Relaxed structures from a DFT study of CF3COOH adsorbed on bare RuAl(110)

They can include metastable forms and reference structures, such as a clean host or a free molecule. Learned potentials proposed many of the starting structures, and made any amorphous part.

A slab (Al32C2F3HO2Ru32), relaxed in r2SCAN+rVV10 with the first 32 atoms held:
72
Lattice="11.9071 0 0 -5.9535 8.4196 0 0 0 27" pbc="T T F"
Al 1.488 0 5
Al 4.465 0 5
Al 7.442 0 5
Al 10.419 0 5
Ru 0 2.105 5
Ru 2.977 2.105 5
Ru 5.954 2.105 5
Ru 8.93 2.105 5
Al -1.488 4.21 5
Al 1.488 4.21 5
Al 4.465 4.21 5
Al 7.442 4.21 5
Ru -2.977 6.315 5
Ru 0 6.315 5
Ru 2.977 6.315 5
Ru 5.954 6.315 5
Ru 0 0 7.105
Ru 2.977 0 7.105
Ru 5.954 0 7.105
Ru 8.93 0 7.105
Al -1.488 2.105 7.105
Al 1.488 2.105 7.105
Al 4.465 2.105 7.105
Al 7.442 2.105 7.105
Ru -2.977 4.21 7.105
Ru 0 4.21 7.105
Ru 2.977 4.21 7.105
Ru 5.954 4.21 7.105
Al -4.465 6.315 7.105
Al -1.488 6.315 7.105
Al 1.488 6.315 7.105
Al 4.465 6.315 7.105
Al 1.5 0.004 9.181
Al 4.47 0.003 9.178
Al 10.41 0.003 9.173
Ru 2.974 2.118 9.21
Ru 5.956 2.104 9.194
Ru 8.915 2.102 9.18
Al -1.508 4.209 9.166
Al 1.503 4.213 9.213
Al 4.477 4.209 9.19
Al 7.443 4.21 9.193
Ru -2.979 6.315 9.191
Ru -0.008 6.3 9.204
Ru 2.985 6.304 9.186
Ru 5.961 6.318 9.194
Al 1.483 8.413 9.188
Ru 0.009 2.118 9.254
Al 10.392 2.075 11.248
Al 1.483 6.385 11.24
Ru 5.929 0.024 11.284
Ru 8.943 0.004 11.282
Al 4.452 2.12 11.29
Al 7.441 2.099 11.3
Ru 2.984 4.232 11.329
Ru 5.968 4.201 11.284
Ru 8.952 4.175 11.28
Al -1.479 6.285 11.282
Al 4.453 6.285 11.28
Al 7.47 6.27 11.298
Ru 5.948 8.334 11.252
Ru -2.954 8.391 11.28
Al 1.507 2.008 11.355
Ru 0.082 4.275 11.368
O 0.599 2.729 12.897
C 0.835 4.021 13.254
O 2.224 4.312 13.445
H 2.598 3.712 14.11
F -1.188 4.043 14.498
C 0.091 4.417 14.523
F 0.148 5.736 14.731
F 0.668 3.817 15.597

A slab (Al32C2F3HO2Ru32), relaxed in rev-vdW-DF2 with the first 32 atoms held:
72
Lattice="11.9714 0 0 -5.9857 8.465 0 0 0 27.1458" pbc="T T F"
Al 1.496 0 5.027
Al 4.489 0 5.027
Al 7.482 0 5.027
Al 10.475 0 5.027
Ru 0 2.116 5.027
Ru 2.993 2.116 5.027
Ru 5.986 2.116 5.027
Ru 8.978 2.116 5.027
Al -1.496 4.233 5.027
Al 1.496 4.233 5.027
Al 4.489 4.233 5.027
Al 7.482 4.233 5.027
Ru -2.993 6.349 5.027
Ru 0 6.349 5.027
Ru 2.993 6.349 5.027
Ru 5.986 6.349 5.027
Ru 0 0 7.143
Ru 2.993 0 7.143
Ru 5.986 0 7.143
Ru 8.978 0 7.143
Al -1.496 2.116 7.143
Al 1.496 2.116 7.143
Al 4.489 2.116 7.143
Al 7.482 2.116 7.143
Ru -2.993 4.233 7.143
Ru 0 4.233 7.143
Ru 2.993 4.233 7.143
Ru 5.986 4.233 7.143
Al -4.489 6.349 7.143
Al -1.496 6.349 7.143
Al 1.496 6.349 7.143
Al 4.489 6.349 7.143
Al 1.503 0.009 9.23
Al 4.484 0 9.218
Ru -0.009 2.128 9.234
Ru 5.988 2.118 9.241
Ru 8.972 2.115 9.243
Al -1.505 4.234 9.238
Al 4.507 4.236 9.213
Al 7.482 4.232 9.233
Ru -2.995 6.35 9.243
Ru 6.002 6.351 9.23
Al 1.485 8.461 9.223
Al 4.497 8.461 9.211
Ru 3.002 2.136 9.254
Al 1.482 4.231 9.253
Ru 0.001 6.336 9.258
Ru 2.984 6.334 9.309
Ru 5.957 0.026 11.318
Ru 8.994 0.085 11.289
Al 1.499 2.039 11.32
Ru 8.955 4.243 11.328
Ru 5.972 4.265 11.322
Al 4.515 6.371 11.335
Ru -2.966 8.439 11.325
Ru 5.966 8.462 11.32
Al 4.481 2.145 11.369
Al 7.456 2.149 11.383
Al -1.483 2.156 11.367
Ru 0.002 4.217 11.367
Ru 2.909 4.16 11.408
Al -1.483 6.33 11.374
Al -4.49 6.362 11.385
Al 1.478 6.456 11.437
O 2.406 5.721 12.98
C 2.174 4.415 13.319
O 0.777 4.112 13.5
H 0.393 4.701 14.186
C 2.919 4.003 14.593
F 4.207 4.385 14.579
F 2.867 2.669 14.783
F 2.333 4.589 15.684

A slab (Al32C2F3HO2Ru32), relaxed in vdW-DF2 with the first 32 atoms held:
72
Lattice="12.2309 0 0 -6.1155 8.6486 0 0 0 27.7344" pbc="T T F"
Al 1.528 0 5.136
Al 4.586 0 5.136
Al 7.644 0 5.136
Al 10.702 0 5.136
Ru 0 2.162 5.136
Ru 3.058 2.162 5.136
Ru 6.116 2.162 5.136
Ru 9.173 2.162 5.136
Al -1.529 4.324 5.136
Al 1.529 4.324 5.136
Al 4.586 4.324 5.136
Al 7.644 4.324 5.136
Ru -3.058 6.487 5.136
Ru 0 6.487 5.136
Ru 3.058 6.487 5.136
Ru 6.116 6.487 5.136
Ru 0 0 7.298
Ru 3.058 0 7.298
Ru 6.116 0 7.298
Ru 9.173 0 7.298
Al -1.528 2.162 7.298
Al 1.529 2.162 7.298
Al 4.586 2.162 7.298
Al 7.644 2.162 7.298
Ru -3.058 4.324 7.298
Ru 0 4.324 7.298
Ru 3.058 4.324 7.298
Ru 6.116 4.324 7.298
Al -4.586 6.487 7.298
Al -1.528 6.487 7.298
Al 1.529 6.487 7.298
Al 4.586 6.487 7.298
Al 1.534 0.008 9.427
Ru -0.01 2.172 9.428
Ru 6.117 2.162 9.438
Ru 9.165 2.161 9.436
Al -1.543 4.325 9.435
Al 4.614 4.327 9.4
Al 7.643 4.324 9.433
Ru -3.061 6.488 9.438
Ru 6.133 6.49 9.42
Al -1.534 8.645 9.413
Al 1.516 8.641 9.422
Al 4.594 8.64 9.407
Ru 3.067 2.182 9.453
Al 1.507 4.318 9.452
Ru 0.005 6.469 9.464
Ru 3.046 6.456 9.53
Ru 9.193 0.106 11.533
Ru 6.073 0.04 11.568
Ru 12.213 0.004 11.568
Al 1.532 2.072 11.557
Al -1.519 2.21 11.607
Al 4.572 2.2 11.615
Al 7.61 2.202 11.627
Ru -0.016 4.294 11.604
Ru 9.137 4.338 11.579
Ru 6.084 4.363 11.571
Al -4.589 6.502 11.625
Al -1.516 6.464 11.611
Al 4.632 6.529 11.568
Ru -3.03 8.622 11.571
Ru 2.967 4.237 11.663
Al 1.508 6.648 11.723
O 2.317 5.931 13.298
C 2.202 4.594 13.616
O 0.8 4.184 13.819
H 0.396 4.753 14.506
C 2.974 4.24 14.9
F 4.263 4.69 14.873
F 3.001 2.889 15.113
F 2.37 4.811 16.012
